Relaxed structures from a DFT study of these cases:
- the reaction Ru(tmm)(CO)3 → Ru(tmm)(CO)2* + CO* (Ru(tmm)(CO)3 = tricarbonyl(trimethylenemethane)ruthenium) on bare Mo(110)
- the reaction Ru(tmm)(CO)3 → C7H5O3Ru* + H* (by C-H scission; Ru(tmm)(CO)3 = tricarbonyl(trimethylenemethane)ruthenium) on bare Mo(110)
- tricarbonyl(trimethylenemethane)ruthenium adsorbed on bare Mo(110)

They can include metastable forms and reference structures, such as a clean host or a free molecule. Learned potentials proposed many of the starting structures, and made any amorphous part.

A slab (C7H6Mo64O3Ru), relaxed in r2SCAN+rVV10 with the first 32 atoms held:
81
Lattice="10.8912 0 0 -3.6304 10.2683 0 0 0 27.5" pbc="T T F"
Mo 0.908 1.284 6
Mo 3.63 1.284 6
Mo 6.353 1.284 6
Mo 9.076 1.284 6
Mo 0 3.851 6
Mo 2.723 3.851 6
Mo 5.446 3.851 6
Mo 8.168 3.851 6
Mo -0.908 6.418 6
Mo 1.815 6.418 6
Mo 4.538 6.418 6
Mo 7.261 6.418 6
Mo -1.815 8.985 6
Mo 0.908 8.985 6
Mo 3.63 8.985 6
Mo 6.353 8.985 6
Mo 0 0 8.223
Mo 2.723 0 8.223
Mo 5.446 0 8.223
Mo 8.168 0 8.223
Mo -0.908 2.567 8.223
Mo 1.815 2.567 8.223
Mo 4.538 2.567 8.223
Mo 7.261 2.567 8.223
Mo -1.815 5.134 8.223
Mo 0.908 5.134 8.223
Mo 3.63 5.134 8.223
Mo 6.353 5.134 8.223
Mo -2.723 7.701 8.223
Mo 0 7.701 8.223
Mo 2.723 7.701 8.223
Mo 5.446 7.701 8.223
Mo 6.365 1.282 10.434
Mo 9.07 1.264 10.433
Mo 5.433 3.826 10.429
Mo 8.157 3.81 10.418
Mo -0.902 6.429 10.438
Mo 1.82 6.44 10.447
Mo 7.25 6.424 10.442
Mo -1.772 9.01 10.421
Mo 0.933 8.989 10.448
Mo 0.877 1.303 10.468
Mo 3.63 1.293 10.46
Mo -0.009 3.861 10.482
Mo 2.703 3.862 10.471
Mo 4.557 6.41 10.471
Mo 3.672 8.979 10.471
Mo 6.371 8.977 10.467
Mo 7.262 2.553 12.546
Mo 8.977 5.107 12.531
Mo 2.684 0.056 12.592
Mo 1.851 2.506 12.617
Mo 4.52 2.579 12.57
Mo 3.597 5.071 12.573
Mo 6.379 5.086 12.631
Mo 2.846 7.618 12.628
Mo -2.653 7.78 12.593
Mo 4.572 10.222 12.577
Mo 1.814 10.255 12.586
Mo 7.249 10.259 12.585
Mo 0.844 5.162 12.705
Mo 5.441 7.636 12.741
Mo 9.953 2.608 12.755
Mo 0.093 7.752 12.763
C 7.675 6.413 14.062
C -0.533 4.41 14.22
O 6.372 6.284 14.384
C 0.379 9.517 14.361
C 1.625 7.425 14.6
H 1.362 10.088 14.552
O -0.557 3.181 14.687
H 2.579 8.036 14.655
H -0.421 10.139 14.817
Ru -1.43 6.098 14.863
C 0.47 8.197 14.994
H 1.742 6.485 15.137
C -0.456 7.686 15.977
H -1.233 8.389 16.275
C 8.838 5.369 16.464
H 0.025 7.223 16.837
O 8.405 4.886 17.413

A slab (C7H6Mo64O3Ru), relaxed in r2SCAN+rVV10 with the first 32 atoms held:
81
Lattice="10.8912 0 0 -3.6304 10.2683 0 0 0 27.5" pbc="T T F"
Mo 0.908 1.284 6
Mo 3.63 1.284 6
Mo 6.353 1.284 6
Mo 9.076 1.284 6
Mo 0 3.851 6
Mo 2.723 3.851 6
Mo 5.446 3.851 6
Mo 8.168 3.851 6
Mo -0.908 6.418 6
Mo 1.815 6.418 6
Mo 4.538 6.418 6
Mo 7.261 6.418 6
Mo -1.815 8.985 6
Mo 0.908 8.985 6
Mo 3.63 8.985 6
Mo 6.353 8.985 6
Mo 0 0 8.223
Mo 2.723 0 8.223
Mo 5.446 0 8.223
Mo 8.168 0 8.223
Mo -0.908 2.567 8.223
Mo 1.815 2.567 8.223
Mo 4.538 2.567 8.223
Mo 7.261 2.567 8.223
Mo -1.815 5.134 8.223
Mo 0.908 5.134 8.223
Mo 3.63 5.134 8.223
Mo 6.353 5.134 8.223
Mo -2.723 7.701 8.223
Mo 0 7.701 8.223
Mo 2.723 7.701 8.223
Mo 5.446 7.701 8.223
Mo 0.89 1.242 10.412
Mo 2.756 3.881 10.413
Mo 5.452 3.867 10.435
Mo 4.561 6.442 10.419
Mo -1.829 8.973 10.436
Mo 6.337 8.954 10.419
Mo 3.626 1.286 10.509
Mo 6.328 1.311 10.464
Mo 9.074 1.273 10.467
Mo 8.184 3.841 10.472
Mo -0.018 3.863 10.461
Mo -0.894 6.405 10.471
Mo 1.825 6.423 10.467
Mo 7.28 6.404 10.46
Mo 0.873 9 10.465
Mo 3.615 8.996 10.453
Mo 1.726 2.631 12.488
Mo 5.452 7.697 12.54
Mo 7.247 2.563 12.576
Mo -1.73 5.075 12.618
Mo 6.331 5.113 12.572
Mo 3.683 5.166 12.588
Mo -2.71 7.727 12.571
Mo -0.001 7.718 12.576
Mo 2.725 7.713 12.564
Mo 7.248 10.209 12.587
Mo 4.527 10.262 12.564
Mo 9.93 2.546 12.719
Mo 0.908 5.193 12.719
Mo 1.882 10.222 12.662
Mo 2.683 0 12.783
Mo 4.526 2.603 12.783
C 1.109 1.204 13.995
C 2.854 3.694 13.993
C 4.339 0.8 14.264
O -0.178 1.16 14.358
O 2.476 4.923 14.36
O 5.263 0.132 14.811
Ru 2.78 1.889 14.886
C 1.531 2.757 16.542
H 0.542 2.318 16.568
H 1.593 3.839 16.563
H 1.585 0.108 16.744
C 2.555 0.588 16.7
C 3.922 2.569 16.694
H 4.028 3.646 16.732
H 4.82 1.979 16.839
H -0.206 10.227 16.845
C 2.65 1.986 16.973

A slab (C7H6Mo64O3Ru), relaxed in r2SCAN+rVV10 with the first 32 atoms held:
81
Lattice="10.8912 0 0 -3.6304 10.2683 0 0 0 27.5" pbc="T T F"
Mo 0.908 1.284 6
Mo 3.63 1.284 6
Mo 6.353 1.284 6
Mo 9.076 1.284 6
Mo 0 3.851 6
Mo 2.723 3.851 6
Mo 5.446 3.851 6
Mo 8.168 3.851 6
Mo -0.908 6.418 6
Mo 1.815 6.418 6
Mo 4.538 6.418 6
Mo 7.261 6.418 6
Mo -1.815 8.985 6
Mo 0.908 8.985 6
Mo 3.63 8.985 6
Mo 6.353 8.985 6
Mo 0 0 8.223
Mo 2.723 0 8.223
Mo 5.446 0 8.223
Mo 8.168 0 8.223
Mo -0.908 2.567 8.223
Mo 1.815 2.567 8.223
Mo 4.538 2.567 8.223
Mo 7.261 2.567 8.223
Mo -1.815 5.134 8.223
Mo 0.908 5.134 8.223
Mo 3.63 5.134 8.223
Mo 6.353 5.134 8.223
Mo -2.723 7.701 8.223
Mo 0 7.701 8.223
Mo 2.723 7.701 8.223
Mo 5.446 7.701 8.223
Mo 3.609 1.266 10.424
Mo 2.727 3.829 10.43
Mo 7.27 6.465 10.413
Mo -1.8 9 10.431
Mo 0.915 8.98 10.444
Mo 0.892 1.285 10.462
Mo 6.34 1.293 10.475
Mo 9.056 1.287 10.461
Mo 0.003 3.848 10.456
Mo 5.435 3.847 10.451
Mo 8.178 3.845 10.456
Mo -0.906 6.431 10.452
Mo 1.835 6.392 10.461
Mo 4.538 6.415 10.494
Mo 3.647 8.976 10.455
Mo 6.37 8.986 10.459
Mo 2.728 0.007 12.548
Mo 10.861 0.007 12.563
Mo 1.855 2.572 12.58
Mo 4.478 2.557 12.616
Mo 9.924 2.574 12.601
Mo -1.764 5.088 12.58
Mo 0.935 5.107 12.575
Mo 6.507 5.16 12.56
Mo -2.677 7.711 12.646
Mo -0.026 7.691 12.579
Mo 2.598 7.751 12.647
Mo 1.807 10.259 12.564
Mo 4.517 10.255 12.58
Mo 7.259 2.526 12.723
Mo 5.4 7.709 12.723
Mo 3.643 5.121 12.773
C 5.417 4.052 13.973
C 6.764 7 14.246
C 3.588 6.705 14.313
O 5.731 2.804 14.355
O 7.836 7.461 14.738
O 2.746 7.501 14.797
Ru 5.28 5.837 14.928
H 6.876 4.111 16.504
C 6.701 5.179 16.549
H 4.476 3.739 16.645
H 7.569 5.822 16.613
C 4.335 4.813 16.671
H 3.326 5.172 16.837
C 5.205 7.05 16.813
H 6.039 7.737 16.888
C 5.438 5.656 17.006
H 4.216 7.454 16.993

A slab (C7H6Mo64O3Ru), relaxed in r2SCAN+rVV10 with the first 32 atoms held:
81
Lattice="10.8912 0 0 -3.6304 10.2683 0 0 0 27.5" pbc="T T F"
Mo 0.908 1.284 6
Mo 3.63 1.284 6
Mo 6.353 1.284 6
Mo 9.076 1.284 6
Mo 0 3.851 6
Mo 2.723 3.851 6
Mo 5.446 3.851 6
Mo 8.168 3.851 6
Mo -0.908 6.418 6
Mo 1.815 6.418 6
Mo 4.538 6.418 6
Mo 7.261 6.418 6
Mo -1.815 8.985 6
Mo 0.908 8.985 6
Mo 3.63 8.985 6
Mo 6.353 8.985 6
Mo 0 0 8.223
Mo 2.723 0 8.223
Mo 5.446 0 8.223
Mo 8.168 0 8.223
Mo -0.908 2.567 8.223
Mo 1.815 2.567 8.223
Mo 4.538 2.567 8.223
Mo 7.261 2.567 8.223
Mo -1.815 5.134 8.223
Mo 0.908 5.134 8.223
Mo 3.63 5.134 8.223
Mo 6.353 5.134 8.223
Mo -2.723 7.701 8.223
Mo 0 7.701 8.223
Mo 2.723 7.701 8.223
Mo 5.446 7.701 8.223
Mo 0.902 1.291 10.439
Mo 6.371 1.287 10.438
Mo 5.437 3.824 10.425
Mo 8.146 3.843 10.427
Mo 2.712 3.855 10.444
Mo 7.255 6.411 10.445
Mo -1.766 9.002 10.411
Mo 3.636 1.286 10.452
Mo 9.077 1.279 10.467
Mo -0.022 3.862 10.475
Mo -0.898 6.422 10.473
Mo 1.806 6.438 10.471
Mo 4.551 6.415 10.471
Mo 0.927 8.982 10.458
Mo 3.661 8.979 10.466
Mo 6.361 8.983 10.455
Mo 2.669 0.045 12.577
Mo 1.834 2.511 12.598
Mo 4.517 2.572 12.558
Mo 7.238 2.579 12.57
Mo 9.948 2.55 12.567
Mo 0.936 5.048 12.626
Mo 3.62 5.078 12.564
Mo 6.365 5.071 12.624
Mo -2.687 7.799 12.567
Mo 4.552 10.208 12.589
Mo 1.829 10.251 12.58
Mo 7.247 10.263 12.597
Mo 9.025 5.132 12.695
Mo 2.802 7.617 12.655
Mo 5.424 7.657 12.733
Mo 0.083 7.764 12.808
C 7.492 6.536 14.036
C 0.349 9.564 14.339
C -0.617 5.066 14.372
O 6.205 6.347 14.366
H 1.331 10.13 14.54
C 1.577 7.479 14.654
H 2.524 8.092 14.706
O 0.467 4.609 14.794
H -0.447 10.214 14.767
Ru -1.672 6.584 15.025
C 0.434 8.279 15.06
H 1.693 6.543 15.192
C -0.437 7.953 16.153
H -1.06 8.771 16.511
C 8.609 5.795 16.614
H 0.016 7.383 16.96
O 8.217 5.245 17.544

A slab (C7H6Mo64O3Ru), relaxed in r2SCAN+rVV10 with the first 32 atoms held:
81
Lattice="10.8912 0 0 -3.6304 10.2683 0 0 0 27.5" pbc="T T F"
Mo 0.908 1.284 6
Mo 3.63 1.284 6
Mo 6.353 1.284 6
Mo 9.076 1.284 6
Mo 0 3.851 6
Mo 2.723 3.851 6
Mo 5.446 3.851 6
Mo 8.168 3.851 6
Mo -0.908 6.418 6
Mo 1.815 6.418 6
Mo 4.538 6.418 6
Mo 7.261 6.418 6
Mo -1.815 8.985 6
Mo 0.908 8.985 6
Mo 3.63 8.985 6
Mo 6.353 8.985 6
Mo 0 0 8.223
Mo 2.723 0 8.223
Mo 5.446 0 8.223
Mo 8.168 0 8.223
Mo -0.908 2.567 8.223
Mo 1.815 2.567 8.223
Mo 4.538 2.567 8.223
Mo 7.261 2.567 8.223
Mo -1.815 5.134 8.223
Mo 0.908 5.134 8.223
Mo 3.63 5.134 8.223
Mo 6.353 5.134 8.223
Mo -2.723 7.701 8.223
Mo 0 7.701 8.223
Mo 2.723 7.701 8.223
Mo 5.446 7.701 8.223
Mo 9.059 1.237 10.413
Mo 3.615 1.316 10.445
Mo 0.027 3.881 10.41
Mo 2.726 3.867 10.44
Mo 1.839 6.443 10.417
Mo 0.898 8.988 10.448
Mo 3.616 8.959 10.424
Mo 6.341 8.974 10.444
Mo 0.9 1.286 10.516
Mo 6.349 1.273 10.462
Mo 5.466 3.848 10.465
Mo 8.149 3.86 10.459
Mo -0.895 6.419 10.458
Mo 4.557 6.4 10.461
Mo 7.276 6.41 10.47
Mo -1.839 9.01 10.485
Mo 9.881 2.633 12.485
Mo 2.738 7.696 12.538
Mo 4.542 2.549 12.575
Mo 0.971 5.144 12.577
Mo 3.606 5.101 12.572
Mo 6.428 5.07 12.614
Mo 0.028 7.68 12.559
Mo 5.451 7.725 12.578
Mo 8.159 7.7 12.552
Mo -0.818 10.197 12.647
Mo 4.561 10.22 12.588
Mo 1.75 10.25 12.57
Mo 7.176 2.538 12.723
Mo -1.833 5.192 12.713
Mo 1.78 2.532 12.824
Mo 10.857 0.017 12.867
C 9.223 1.23 14.041
C 0.051 3.764 13.988
C 1.524 0.944 14.196
O -0.299 5.002 14.342
O 7.934 1.178 14.369
O -1.832 9.975 14.51
Ru -0.049 2.005 14.927
C 9.536 2.828 16.548
H -1.353 3.911 16.549
H 8.571 2.337 16.577
C 1.033 2.792 16.734
H 1.066 3.875 16.746
H 9.748 0.185 16.827
C -0.204 0.723 16.779
H 1.967 2.27 16.903
H 0.698 0.151 16.953
C -0.201 2.129 17.011

A slab (C7H6Mo64O3Ru), relaxed in r2SCAN+rVV10 with the first 32 atoms held:
81
Lattice="10.8912 0 0 -3.6304 10.2683 0 0 0 27.5" pbc="T T F"
Mo 0.908 1.284 6
Mo 3.63 1.284 6
Mo 6.353 1.284 6
Mo 9.076 1.284 6
Mo 0 3.851 6
Mo 2.723 3.851 6
Mo 5.446 3.851 6
Mo 8.168 3.851 6
Mo -0.908 6.418 6
Mo 1.815 6.418 6
Mo 4.538 6.418 6
Mo 7.261 6.418 6
Mo -1.815 8.985 6
Mo 0.908 8.985 6
Mo 3.63 8.985 6
Mo 6.353 8.985 6
Mo 0 0 8.223
Mo 2.723 0 8.223
Mo 5.446 0 8.223
Mo 8.168 0 8.223
Mo -0.908 2.567 8.223
Mo 1.815 2.567 8.223
Mo 4.538 2.567 8.223
Mo 7.261 2.567 8.223
Mo -1.815 5.134 8.223
Mo 0.908 5.134 8.223
Mo 3.63 5.134 8.223
Mo 6.353 5.134 8.223
Mo -2.723 7.701 8.223
Mo 0 7.701 8.223
Mo 2.723 7.701 8.223
Mo 5.446 7.701 8.223
Mo 3.622 1.251 10.44
Mo 2.714 3.815 10.415
Mo 1.82 6.411 10.445
Mo 4.543 6.405 10.443
Mo 7.278 6.457 10.434
Mo 3.631 8.982 10.437
Mo 6.385 9.007 10.423
Mo 0.895 1.286 10.458
Mo 6.331 1.299 10.49
Mo 9.052 1.304 10.457
Mo -0.009 3.849 10.452
Mo 5.436 3.835 10.459
Mo 8.151 3.856 10.481
Mo -0.917 6.433 10.471
Mo -1.788 8.981 10.456
Mo 0.93 8.963 10.475
Mo -0.004 0.027 12.548
Mo 5.408 7.819 12.55
Mo 2.718 0.005 12.563
Mo 8.155 0.039 12.561
Mo 1.823 2.536 12.566
Mo 4.484 2.55 12.648
Mo 9.931 2.584 12.602
Mo -1.769 5.115 12.589
Mo 0.914 5.095 12.56
Mo 3.528 5.077 12.607
Mo 6.413 5.24 12.611
Mo 0.058 7.698 12.65
Mo 1.819 10.187 12.614
Mo 7.247 2.57 12.718
Mo 2.781 7.644 12.668
Mo -2.696 7.703 12.719
C 5.053 4.279 13.931
C 6.582 7.03 14.186
O 5.665 3.136 14.336
C 1.83 8.204 14.613
Ru 4.757 6.247 14.732
O 7.65 7.364 14.78
H 0.814 7.83 14.874
H 1.86 9.271 14.907
H 1.898 5.501 15.34
C 2.849 7.452 15.407
H 4.319 9.042 15.541
C 2.724 6.07 15.758
C 4.067 8.043 15.884
C 5.593 5.589 16.322
H 2.991 5.782 16.768
H 4.35 7.839 16.91
O 6.137 5.168 17.233

A slab (C7H6Mo64O3Ru), relaxed in r2SCAN+rVV10 with the first 32 atoms held:
81
Lattice="10.8912 0 0 -3.6304 10.2683 0 0 0 27.5" pbc="T T F"
Mo 0.908 1.284 6
Mo 3.63 1.284 6
Mo 6.353 1.284 6
Mo 9.076 1.284 6
Mo 0 3.851 6
Mo 2.723 3.851 6
Mo 5.446 3.851 6
Mo 8.168 3.851 6
Mo -0.908 6.418 6
Mo 1.815 6.418 6
Mo 4.538 6.418 6
Mo 7.261 6.418 6
Mo -1.815 8.985 6
Mo 0.908 8.985 6
Mo 3.63 8.985 6
Mo 6.353 8.985 6
Mo 0 0 8.223
Mo 2.723 0 8.223
Mo 5.446 0 8.223
Mo 8.168 0 8.223
Mo -0.908 2.567 8.223
Mo 1.815 2.567 8.223
Mo 4.538 2.567 8.223
Mo 7.261 2.567 8.223
Mo -1.815 5.134 8.223
Mo 0.908 5.134 8.223
Mo 3.63 5.134 8.223
Mo 6.353 5.134 8.223
Mo -2.723 7.701 8.223
Mo 0 7.701 8.223
Mo 2.723 7.701 8.223
Mo 5.446 7.701 8.223
Mo 0.891 1.266 10.413
Mo 6.359 1.287 10.447
Mo 8.151 3.837 10.441
Mo 2.722 3.856 10.446
Mo -1.771 9.001 10.421
Mo 0.923 8.98 10.447
Mo 3.641 8.99 10.445
Mo 6.343 8.99 10.431
Mo 3.63 1.287 10.485
Mo 9.066 1.286 10.453
Mo 0.012 3.834 10.454
Mo 5.439 3.843 10.47
Mo -0.908 6.41 10.45
Mo 1.801 6.41 10.466
Mo 4.559 6.427 10.463
Mo 7.253 6.406 10.468
Mo 2.694 0.011 12.591
Mo 10.87 0.039 12.563
Mo 4.604 2.535 12.603
Mo 7.251 2.575 12.588
Mo 9.98 2.555 12.591
Mo -1.716 5.037 12.629
Mo 3.669 5.092 12.604
Mo 2.737 7.635 12.592
Mo 8.101 7.826 12.557
Mo 1.766 10.218 12.632
Mo 4.533 10.215 12.577
Mo 1.853 2.616 12.666
Mo 0.87 5.14 12.665
Mo 6.432 5.163 12.695
Mo -0.035 7.702 12.744
Mo 5.362 7.723 12.701
C 2.715 3.725 14.073
C 7.097 6.913 14.139
C 0.303 9.302 14.44
O 5.877 6.562 14.458
C 1.409 7.082 14.452
H 2.413 7.588 14.628
Ru -1.97 6.404 14.675
H 1.314 9.782 14.655
O 3.331 4.517 14.801
H 1.45 6.098 14.936
H -0.459 9.927 14.937
C 0.308 7.908 14.962
C 8.384 5.08 15.909
C -0.573 7.372 15.972
H -1.215 8.102 16.468
O 8.02 4.216 16.576
H -0.104 6.685 16.672

A slab (C7H6Mo64O3Ru), relaxed in r2SCAN+rVV10 with the first 32 atoms held:
81
Lattice="10.8912 0 0 -3.6304 10.2683 0 0 0 27.5" pbc="T T F"
Mo 0.908 1.284 6
Mo 3.63 1.284 6
Mo 6.353 1.284 6
Mo 9.076 1.284 6
Mo 0 3.851 6
Mo 2.723 3.851 6
Mo 5.446 3.851 6
Mo 8.168 3.851 6
Mo -0.908 6.418 6
Mo 1.815 6.418 6
Mo 4.538 6.418 6
Mo 7.261 6.418 6
Mo -1.815 8.985 6
Mo 0.908 8.985 6
Mo 3.63 8.985 6
Mo 6.353 8.985 6
Mo 0 0 8.223
Mo 2.723 0 8.223
Mo 5.446 0 8.223
Mo 8.168 0 8.223
Mo -0.908 2.567 8.223
Mo 1.815 2.567 8.223
Mo 4.538 2.567 8.223
Mo 7.261 2.567 8.223
Mo -1.815 5.134 8.223
Mo 0.908 5.134 8.223
Mo 3.63 5.134 8.223
Mo 6.353 5.134 8.223
Mo -2.723 7.701 8.223
Mo 0 7.701 8.223
Mo 2.723 7.701 8.223
Mo 5.446 7.701 8.223
Mo 6.367 1.282 10.437
Mo 9.079 1.278 10.427
Mo 5.433 3.828 10.426
Mo 8.154 3.807 10.416
Mo -0.901 6.417 10.432
Mo 1.812 6.433 10.446
Mo 7.255 6.416 10.439
Mo -1.783 9.016 10.413
Mo 0.943 8.981 10.445
Mo 0.878 1.302 10.473
Mo 3.634 1.287 10.465
Mo -0.01 3.859 10.474
Mo 2.698 3.864 10.48
Mo 4.557 6.413 10.483
Mo 3.678 8.99 10.454
Mo 6.374 8.975 10.469
Mo 7.255 2.537 12.542
Mo 8.98 5.102 12.53
Mo 2.685 0.043 12.605
Mo 1.856 2.519 12.614
Mo 4.521 2.571 12.575
Mo 3.628 5.063 12.574
Mo 6.375 5.093 12.643
Mo -2.656 7.772 12.607
Mo 1.793 10.23 12.593
Mo 4.547 10.223 12.593
Mo 7.264 10.255 12.578
Mo 9.962 2.622 12.744
Mo 2.821 7.646 12.688
Mo 5.447 7.635 12.727
Mo 0.008 7.739 12.683
Mo 0.863 5.196 12.76
H 4.189 8.593 13.808
C 7.699 6.391 14.077
C -0.579 4.38 14.228
C 1.532 7.167 14.294
O 6.41 6.243 14.416
C 0.411 9.376 14.354
H 1.403 9.919 14.555
O -0.59 3.167 14.711
Ru -1.394 6.094 14.876
H 1.677 6.227 14.862
C 0.548 8.011 14.924
H -0.36 9.964 14.885
C -0.249 7.548 16.033
C 8.858 5.371 16.468
H -0.887 8.295 16.5
H 0.293 6.953 16.766
O 8.413 4.887 17.411
